Relaxed point defects in MgO (P63/mmc)

Each is one defect in a periodic cell, named by the atoms that it adds and removes. Nearby atoms may have rearranged, and its site needn't be the most stable one. Unless it was free, the lattice is the bulk crystal's, which may come from another functional.

One Mg vacancy (Mg91O92, charge -2), relaxed in r2SCAN:
183
Lattice="1.4745 7.6616 10.031 10.3213 7.6616 0 -8.8469 10.2155 0" pbc="T T T"
Mg -2.932 5.102 0.008
Mg 2.931 5.103 0.007
Mg 5.889 5.101 0.005
Mg -4.418 7.658 0.005
Mg -1.474 7.672 0.002
Mg 1.475 7.673 0.002
Mg 4.414 7.662 0.005
Mg -2.943 10.222 0.005
Mg 2.952 10.224 0.003
Mg 5.911 10.208 0.01
Mg -4.437 12.76 0.009
Mg -1.476 12.775 0.001
Mg 1.474 12.779 0.001
Mg 4.427 12.774 0.004
Mg -0.004 15.34 0.009
Mg 2.951 15.34 0.008
Mg -1.438 2.534 0.072
Mg 1.437 2.533 0.072
Mg 1.473 17.919 0.073
O -0.001 3.531 1.14
O 8.739 8.453 1.141
O -7.267 11.005 1.142
O 2.941 3.404 1.213
O -1.48 5.991 1.207
O 1.479 5.992 1.205
O 4.411 5.955 1.21
O -5.877 8.492 1.209
O -2.943 8.518 1.214
O 0.001 8.528 1.214
O 2.945 8.525 1.213
O 5.868 8.506 1.208
O -4.397 11.06 1.213
O -1.464 11.074 1.216
O 1.478 11.076 1.216
O 4.427 11.073 1.213
O 7.377 11.065 1.214
O -2.957 13.617 1.216
O 0.001 13.625 1.215
O 2.951 13.625 1.214
O 5.904 13.615 1.212
O -1.499 16.155 1.21
O 1.474 16.18 1.216
Mg -1.395 4.168 2.508
Mg 1.394 4.168 2.507
Mg -2.934 6.797 2.507
Mg 0.001 6.796 2.506
Mg 2.934 6.797 2.506
Mg 5.904 6.814 2.508
Mg 7.487 9.34 2.509
Mg -4.436 9.373 2.508
Mg -1.475 9.368 2.507
Mg 1.478 9.367 2.507
Mg 4.444 9.362 2.507
Mg -6.017 11.896 2.508
Mg -2.972 11.92 2.508
Mg 0 11.931 2.507
Mg 2.958 11.929 2.507
Mg 5.927 11.907 2.507
Mg -4.452 14.46 2.507
Mg -1.478 14.494 2.508
Mg 1.475 14.508 2.507
Mg 4.424 14.491 2.507
Mg 0.035 17.14 2.508
Mg 2.91 17.139 2.508
O -1.481 5.989 3.803
O 1.479 5.99 3.803
O 4.412 5.954 3.8
O -2.943 8.518 3.801
O 0.002 8.529 3.799
O 2.943 8.525 3.798
O 5.868 8.506 3.805
O -4.395 11.061 3.809
O -1.465 11.074 3.801
O 1.478 11.074 3.799
O 4.426 11.073 3.8
O 7.376 11.064 3.801
O -5.904 13.619 3.802
O -2.955 13.616 3.804
O 0.001 13.627 3.802
O 2.95 13.626 3.801
O 5.903 13.615 3.801
O -1.497 16.154 3.807
O 1.474 16.181 3.803
O 4.446 16.154 3.807
O 10.32 11.192 3.875
O -0.108 18.667 3.875
O 3.055 18.667 3.876
Mg 8.882 10.196 4.944
Mg 1.474 17.921 4.944
Mg 2.911 20.413 4.944
Mg 0 5.133 5.026
Mg -1.473 7.67 5.011
Mg 1.475 7.672 5.013
Mg 4.412 7.663 5.009
Mg -2.941 10.22 5.012
Mg 0.005 10.222 5.016
Mg 2.953 10.22 5.015
Mg 5.909 10.208 5.007
Mg -4.438 12.761 5.008
Mg -1.476 12.774 5.012
Mg 1.477 12.777 5.01
Mg 4.428 12.771 5.01
Mg 7.389 12.763 5.006
Mg -5.917 15.32 5.006
Mg -2.959 15.319 5.008
Mg -0.003 15.341 5.005
Mg 2.952 15.341 5.005
Mg 5.905 15.318 5.009
Mg -1.497 17.867 5.025
Mg 4.444 17.868 5.027
O 0 6.828 6.225
O 2.947 6.82 6.221
O -1.47 9.371 6.219
O 1.475 9.373 6.233
O 4.417 9.368 6.221
O -2.942 11.919 6.234
O 0.004 11.923 6.218
O 2.948 11.922 6.217
O 5.895 11.921 6.226
O 8.836 11.93 6.248
O -7.364 14.486 6.25
O -4.423 14.473 6.225
O -1.478 14.47 6.23
O 1.475 14.471 6.221
O 4.428 14.47 6.228
O 7.372 14.477 6.228
O -2.961 17.022 6.231
O -0.005 17.012 6.248
O 2.953 17.012 6.248
O 5.909 17.023 6.234
O -1.49 19.585 6.247
O 1.474 19.581 6.223
O 4.438 19.585 6.251
Mg 0.001 8.515 7.542
Mg 2.949 8.516 7.541
Mg -1.467 11.067 7.533
Mg 1.476 11.069 7.541
Mg 4.421 11.065 7.53
Mg 7.375 11.064 7.517
Mg -2.951 13.62 7.523
Mg -0.002 13.625 7.515
Mg 2.952 13.625 7.515
Mg 5.898 13.618 7.522
Mg 8.846 13.619 7.523
Mg -7.371 16.181 7.537
Mg -4.429 16.174 7.515
Mg -1.474 16.176 7.526
Mg 1.474 16.185 7.512
Mg 4.422 16.177 7.526
Mg 7.372 16.18 7.52
Mg -2.95 18.736 7.523
Mg 0 18.733 7.505
Mg 2.949 18.733 7.505
Mg 5.901 18.734 7.531
Mg 1.474 21.288 7.508
Mg 4.417 21.285 7.516
O 1.473 9.364 8.825
O 4.437 9.369 8.8
O -2.951 11.921 8.822
O -0.01 11.931 8.796
O 2.957 11.931 8.794
O 5.897 11.919 8.819
O -4.42 14.47 8.814
O -1.475 14.477 8.815
O 1.474 14.488 8.807
O 4.422 14.481 8.813
O 7.36 14.469 8.812
O 10.316 14.458 8.801
O -5.893 17.012 8.8
O -2.939 17.023 8.814
O 0.003 17.035 8.827
O 2.95 17.037 8.827
O 5.893 17.031 8.818
O 8.831 17.031 8.798
O -1.467 19.581 8.825
O 1.477 19.585 8.813
O 4.423 19.584 8.828
O -0.002 22.13 8.826
O 2.948 22.132 8.831
Mg 1.474 12.795 10.019
Mg 8.826 15.312 10.022
Mg -4.404 17.867 10.022
Mg 1.477 17.888 10.029
